Relaxed crystal structures

PdV4O9 (P4/n), relaxed in r2SCAN+U:
{"group": "P4/n", "origin": 2, "cell": {"a": 8.569, "c": 4.478}, "sites": [["Pd", "2c", 0.25, 0.25, 0.0713], ["V", "8g", 0.0491, 0.6534, 0.1559], ["O", "2a", 0.25, 0.75, 0], ["O", "8g", 0.0327, 0.6624, 0.5078], ["O", "8g", 0.042, 0.1444, -0.0055]]}

V4O4(PO4)F (P4/n), relaxed in r2SCAN+U:
{"group": "P4/n", "origin": 2, "cell": {"a": 6.527, "c": 7.972}, "sites": [["P", "2a", 0.25, 0.75, 0], ["F", "2c", 0.25, 0.25, 0.6542], ["V", "8g", 0.5665, 0.3708, 0.6514], ["O", "8g", 0.6316, 0.0729, 0.6104], ["O", "8g", 0.5818, 0.3413, 0.8871]]}

KLiV4O8 (C2/m), relaxed in r2SCAN+U:
{"group": "C2/m", "cell": {"a": 14.21, "b": 2.975, "c": 9.772, "beta": 132.72}, "sites": [["K", "2a", 0, 0, 0], ["Li", "2c", 0, 0, 0.5], ["V", "4i", 0.1493, 0, 0.8333], ["V", "4i", 0.3354, 0, 0.4913], ["O", "4i", 0.0437, 0, 0.3601], ["O", "4i", 0.291, 0, 0.6383], ["O", "4i", 0.3393, 0, 0.0257], ["O", "4i", 0.3604, 0, 0.3277]]}

V4SiO9 (Pc), relaxed in r2SCAN+U:
{"group": "Pc", "cell": {"a": 6.393, "b": 7.992, "c": 9.05, "beta": 134.85}, "sites": [["V", "2a", 0, 0.1499, 0], ["V", "2a", 0.2323, 0.1527, 0.816], ["V", "2a", 0.4049, 0.1533, 0.5862], ["V", "2a", 0.6301, 0.1553, 0.4017], ["Si", "2a", 0.2929, 0.4994, 0.1907], ["O", "2a", 0.0206, 0.3804, 0.0147], ["O", "2a", 0.0229, 0.1129, 0.521], ["O", "2a", 0.2495, 0.1121, 0.3144], ["O", "2a", 0.2499, 0.3832, 0.811], ["O", "2a", 0.3656, 0.3671, 0.5911], ["O", "2a", 0.3849, 0.1033, 0.0913], ["O", "2a", 0.5761, 0.3684, 0.3495], ["O", "2a", 0.6035, 0.1038, 0.8768], ["O", "2a", 0.7887, 0.1458, 0.6809]]}

BeV4O9 (P4/n), relaxed in r2SCAN+U:
{"group": "P4/n", "origin": 2, "cell": {"a": 6.298, "c": 7.936}, "sites": [["Be", "2a", 0.25, 0.75, 0], ["V", "8g", 0.0512, 0.6326, 0.3342], ["O", "2c", 0.25, 0.25, 0.6446], ["O", "8g", 0.0726, 0.6403, 0.6118], ["O", "8g", 0.0868, 0.632, 0.1291]]}

BeV4O9 (P4/n), relaxed in r2SCANh:
{"group": "P4/n", "origin": 2, "cell": {"a": 6.269, "c": 7.918}, "sites": [["Be", "2a", 0.25, 0.75, 0], ["V", "8g", 0.0513, 0.6326, 0.3339], ["O", "2c", 0.25, 0.25, 0.6449], ["O", "8g", 0.0725, 0.6405, 0.6121], ["O", "8g", 0.0864, 0.6323, 0.1296]]}

ZnV4O9 (P4/n), relaxed in r2SCAN+U:
{"group": "P4/n", "origin": 2, "cell": {"a": 6.277, "c": 8.603}, "sites": [["Zn", "2a", 0.25, 0.75, 0], ["V", "8g", 0.0515, 0.6309, 0.3442], ["O", "2c", 0.25, 0.25, 0.6326], ["O", "8g", 0.0751, 0.6413, 0.6056], ["O", "8g", 0.0736, 0.6119, 0.1543]]}

V4HO4(PO4) (P4/n), relaxed in r2SCAN+U:
{"group": "P4/n", "origin": 2, "cell": {"a": 6.439, "c": 7.975}, "sites": [["P", "2a", 0.25, 0.75, 0], ["H", "2c", 0.25, 0.25, 0.6556], ["V", "8g", 0.5586, 0.3669, 0.6516], ["O", "8g", 0.6348, 0.0702, 0.6107], ["O", "8g", 0.578, 0.3393, 0.8871]]}

V4SiCO8 (P-1), relaxed in r2SCAN+U:
{"group": "P-1", "cell": {"a": 6.331, "b": 6.364, "c": 8.02, "alpha": 89.72, "beta": 89.54, "gamma": 89.86}, "sites": [["V", "2i", 0.03, 0.3588, 0.1536], ["V", "2i", 0.1394, 0.0408, 0.8434], ["V", "2i", 0.3671, 0.4611, 0.8451], ["V", "2i", 0.4689, 0.1372, 0.1551], ["Si", "2i", 0.2503, 0.2583, 0.4978], ["C", "2i", 0.2521, 0.7508, 0.8471], ["O", "2i", 0.0713, 0.3658, 0.8898], ["O", "2i", 0.0753, 0.3596, 0.3756], ["O", "2i", 0.1342, 0.0923, 0.6309], ["O", "2i", 0.1354, 0.0756, 0.1037], ["O", "2i", 0.3607, 0.4229, 0.6214], ["O", "2i", 0.3638, 0.428, 0.1111], ["O", "2i", 0.4148, 0.1371, 0.376], ["O", "2i", 0.4353, 0.1373, 0.8891]]}
